Relaxed point defects in PdCs8I6 (I4/mmm)

Each is one defect in a periodic cell, named by the atoms that it adds and removes. Nearby atoms may have rearranged, and its site needn't be the most stable one. Unless it was free, the lattice is the bulk crystal's, which may come from another functional.

One I vacancy (Cs32I23Pd4, net moment 1 μB), relaxed in r2SCAN+rVV10:
59
Lattice="12.5924 0 -9.1144 0 -12.5924 -9.1144 -25.1848 0 0" pbc="T T T"
Cs 3.097 -12.577 -16.188
Cs 9.482 -12.58 -16.185
Cs 6.289 -9.387 -15.695
Cs -6.274 -9.346 -15.736
I -15.5 -9.698 -13.653
I -9.694 -9.694 -13.736
I -2.908 -9.698 -13.69
I 12.591 -6.299 -13.671
I 2.898 -9.694 -13.607
Pd -6.288 -6.288 -13.598
Cs -6.303 -9.387 -11.648
Cs 6.319 -9.346 -11.607
Cs -9.387 -6.303 -11.648
Cs -3.208 -6.291 -11.65
Cs 3.246 -6.274 -11.607
Cs 9.372 -6.293 -11.603
Cs -9.496 -12.577 -11.155
Cs -3.11 -12.58 -11.158
Cs -12.577 -9.496 -11.155
Cs -0.058 -9.491 -11.179
Cs -12.58 -3.11 -11.158
Cs -0.005 -3.11 -11.14
I -6.295 -12.585 -9.114
I -18.934 -12.514 -9.114
Pd 0.085 -12.508 -9.114
I -15.921 -9.231 -9.114
I -9.193 -9.193 -9.114
I -3.41 -9.181 -9.114
I -12.585 -6.295 -9.114
I 0.079 -6.342 -9.114
I -9.181 -3.41 -9.114
I -3.404 -3.404 -9.114
I 3.361 -3.329 -9.114
I 9.243 -3.349 -9.114
Pd -0.003 -0.003 -9.114
Cs -12.577 -9.496 -7.074
Cs -12.58 -3.11 -7.071
Cs -0.005 -3.11 -7.088
Cs -3.11 -0.005 -7.088
Cs -0.058 -9.491 -7.05
Cs -9.491 -0.058 -7.05
Cs -21.939 -6.274 -6.622
Cs -15.813 -6.293 -6.625
Cs -9.387 -6.303 -6.58
Cs -3.208 -6.291 -6.579
Cs -18.885 -3.221 -6.625
Cs -6.291 -3.208 -6.579
I -12.594 -6.299 -4.558
Pd -6.288 -6.288 -4.631
I -15.479 -2.887 -4.566
I 2.895 -2.908 -4.576
I -6.299 -0.002 -4.556
I 6.294 -0.002 -4.558
I -9.698 -2.908 -4.539
I -2.887 -2.887 -4.548
Cs -18.883 -3.208 -2.535
Cs -6.293 -3.221 -2.489
Cs -22.083 -0.058 -2.064
Cs -15.702 -0.005 -2.026
